Relaxed surfaces of BiIn8 (P-31m)

Miller indices refer to the conventional cell with roughly a = 5.8 Å, c = 8.2 Å. A slab's termination, or an adsorbate's site, needn't be the most stable one. Unless it was free, the lattice is the bulk crystal's, which may come from another functional.

A (0001) slab (2 Bi and 16 In atoms), relaxed in r2SCAN+rVV10 with the first 6 atoms held:
18
Lattice="5.8133 0 0 -2.9066 5.0345 0 0 0 28.0441" pbc="T T F"
In 3.869 0 12.647
In 0.972 1.683 12.647
In -1.935 3.351 12.647
Bi 0 0 15.397
In 2.907 1.678 15.397
In 0 3.356 15.397
Bi 0 0 7.161
In 2.907 1.678 7.218
In 0 3.356 7.218
In 1.915 0 9.928
In -0.957 1.658 9.928
In 1.949 3.376 9.928
In 1.96 0 18.117
In -0.98 1.698 18.117
In 1.926 3.337 18.117
In 3.91 0 20.78
In 0.952 1.649 20.78
In -1.955 3.386 20.78

A (0001) slab (2 Bi and 16 In atoms), relaxed in r2SCAN+rVV10:
18
Lattice="5.8133 0 0 -2.9066 5.0345 0 0 0 28.1276" pbc="T T F"
In 3.884 0 7.147
In 0.965 1.671 7.147
In -1.942 3.364 7.147
Bi 0 0 9.84
In 2.907 1.678 10.002
In 0 3.356 10.002
In 1.944 0 12.735
In -0.972 1.684 12.735
In 1.935 3.351 12.735
In 3.869 0 15.393
In 0.972 1.684 15.393
In -1.935 3.351 15.393
In 2.907 1.678 18.126
In 0 3.356 18.126
Bi 0 0 18.287
In 1.929 0 20.981
In -0.965 1.671 20.981
In 1.942 3.364 20.981

A (2-1-12) slab (5 Bi and 40 In atoms), relaxed in r2SCAN+rVV10 with the first 15 atoms held:
45
Lattice="10.0689 0 0 0 10.0248 0 0 0 25.4971" pbc="T T F"
In 1.683 3.85 11.163
In 8.385 3.85 11.163
In 5.034 3.855 11.156
Bi 0 6.654 11.966
In 3.356 6.654 11.966
In 6.713 6.654 11.966
In 1.683 9.458 12.769
In 5.034 9.453 12.776
In 8.385 9.458 12.769
In 0 2.169 13.524
In 3.351 2.164 13.531
In 6.718 2.164 13.531
In 1.678 4.968 14.334
Bi 5.034 4.968 14.334
In 8.391 4.968 14.334
In 3.355 0.316 7.218
In 6.714 0.316 7.218
Bi 0 9.899 7.778
In 1.661 2.859 8.151
In 5.034 2.889 8.172
In 8.408 2.859 8.151
In 0 5.62 8.767
In 3.371 5.57 8.824
In 6.697 5.57 8.824
Bi 5.034 8.411 9.225
In 1.812 8.232 9.639
In 8.257 8.232 9.639
In 3.37 1.073 10.464
In 6.699 1.073 10.464
In 0 1.102 10.568
In 0 7.822 15.032
In 3.388 7.76 15.024
In 6.681 7.76 15.024
In 1.78 0.517 15.865
In 8.289 0.517 15.865
In 5.034 0.648 15.953
Bi 0 3.109 16.597
In 3.356 3.333 16.769
In 6.713 3.333 16.769
In 1.637 6.09 17.328
In 8.432 6.09 17.328
In 5.034 6.01 17.47
In 3.372 8.749 18.041
In 6.697 8.749 18.041
In 0 8.924 18.037
